Relaxed structures: R-3c LaAlO3(01-12) on Fm-3m SrO(100)

1 cell of LaAlO3(01-12) on 2 of SrO(100), with [2-1-10] along [001]; the film is strained by −3.6% and −3.8% in the plane and +3.3% along its normal. The learned potential PET-MAD placed the film on the substrate, for up to three pairs of terminations. DFT then relaxed up to 6 Å on each side of the interface, with the rest of the substrate held and the rest of the film rigid, and the same atoms of each slab alone.

The interface (10 Al, 10 La, 44 O and 14 Sr atoms), relaxed in r2SCAN+rVV10:
78
Lattice="3.6408 3.6408 0 -3.6408 3.6408 0 0 0 51.2" pbc="T T F"
Sr 0 0 6.829
Sr 0 3.641 6.829
O -1.822 5.457 6.9
O 1.819 5.457 6.9
O -0.001 0.001 9.38
Sr -1.82 1.822 9.379
Sr 1.821 1.822 9.379
O -0.001 3.642 9.38
Sr 0 0 11.96
O -1.82 1.82 11.96
O 1.82 1.82 11.96
Sr 0 3.641 11.96
O 0 0 14.535
Sr -1.82 1.82 14.535
Sr 1.82 1.82 14.535
O 0 3.641 14.535
Sr 0 0 17.109
O -1.82 1.82 17.109
O 1.82 1.82 17.109
Sr 0 3.641 17.109
O 0 3.639 19.644
Sr -1.819 1.819 19.682
O -3.64 3.64 19.729
Sr -1.82 5.46 19.671
O -1.818 5.46 22.059
Sr -3.638 3.64 22.182
Sr 0.005 3.642 22.4
O 1.818 5.457 22.529
O -0.062 3.563 24.769
La -1.776 1.856 25.077
Al 0.02 3.665 26.616
O 1.881 3.675 26.709
O 0.091 5.521 26.705
O -0.044 1.809 26.846
O -1.839 3.655 26.813
Al -3.629 3.65 26.985
O 0.054 3.724 28.7
La -1.812 5.468 28.662
La -1.795 1.84 28.76
O -0.03 7.24 28.787
O 0.195 1.845 30.6
O -1.805 3.488 30.638
Al 0.014 0.026 30.707
Al 0.012 3.664 30.673
O 1.83 3.836 30.738
O -0.156 5.486 30.758
O 0.056 0.098 32.632
La -1.821 1.842 32.633
La 1.836 1.855 32.632
O -0.044 3.601 32.633
O 1.824 3.507 34.526
O 0.172 5.495 34.508
Al 0.003 0.033 34.585
Al 0.003 3.674 34.585
O -1.818 3.842 34.642
O -0.163 1.853 34.662
La 1.813 1.849 36.537
La -1.811 1.862 36.536
O 3.59 3.608 36.537
O 0.049 3.746 36.536
O 0.165 1.861 38.412
O -1.824 3.514 38.431
Al -0.004 0.04 38.489
Al -0.004 3.681 38.489
O 1.816 3.849 38.547
O -0.17 5.5 38.566
O 0.056 0.116 40.386
La -1.836 1.865 40.411
La 1.828 1.887 40.508
O -0.065 3.612 40.463
Al 0.004 0.064 42.19
O 1.843 3.657 42.331
O 0.097 5.536 42.304
O -0.142 1.829 42.49
O -1.876 3.709 42.509
Al -0.033 3.668 42.557
La 1.699 5.398 44.109
O 0.183 3.888 44.392

The strained slab of R-3c LaAlO3(01-12) alone (10 Al, 10 La and 30 O atoms), relaxed in r2SCAN+rVV10:
50
Lattice="3.6408 3.6408 0 -3.6408 3.6408 0 0 0 33.6" pbc="T T F"
O -0.181 3.442 6.975
La -1.715 1.91 7.276
Al 0.033 3.67 8.803
O 1.888 3.676 8.861
O 0.116 5.521 8.858
O -0.044 1.809 9.08
O -1.831 3.662 9.054
Al -3.63 3.643 9.184
O 0.078 3.741 10.907
La -1.814 5.461 10.869
La -1.791 1.839 10.961
O -0.05 7.217 10.986
O 0.196 1.841 12.798
O -1.804 3.487 12.835
Al 0.012 0.02 12.912
Al 0.016 3.664 12.876
O 1.831 3.833 12.95
O -0.155 5.484 12.969
O 0.058 0.096 14.844
La -1.82 1.84 14.845
La 1.838 1.853 14.844
O -0.043 3.599 14.845
O 1.825 3.505 16.738
O 0.173 5.493 16.72
Al 0.004 0.031 16.796
Al 0.004 3.672 16.797
O -0.161 1.85 16.874
O -1.816 3.84 16.854
La 1.814 1.847 18.749
La -1.81 1.86 18.748
O 3.591 3.606 18.749
O 0.051 3.743 18.748
O 0.166 1.859 20.624
O -1.823 3.512 20.642
Al -0.002 0.038 20.701
Al -0.003 3.678 20.701
O 1.817 3.847 20.758
O -0.168 5.498 20.778
O 0.057 0.114 22.598
La -1.835 1.862 22.622
La 1.83 1.885 22.72
O -0.064 3.61 22.674
Al 0.006 0.062 24.402
O 1.845 3.654 24.543
O 0.099 5.534 24.516
O -0.141 1.827 24.702
O -1.875 3.707 24.72
Al -0.032 3.666 24.769
La 1.7 5.395 26.321
O 0.184 3.886 26.604
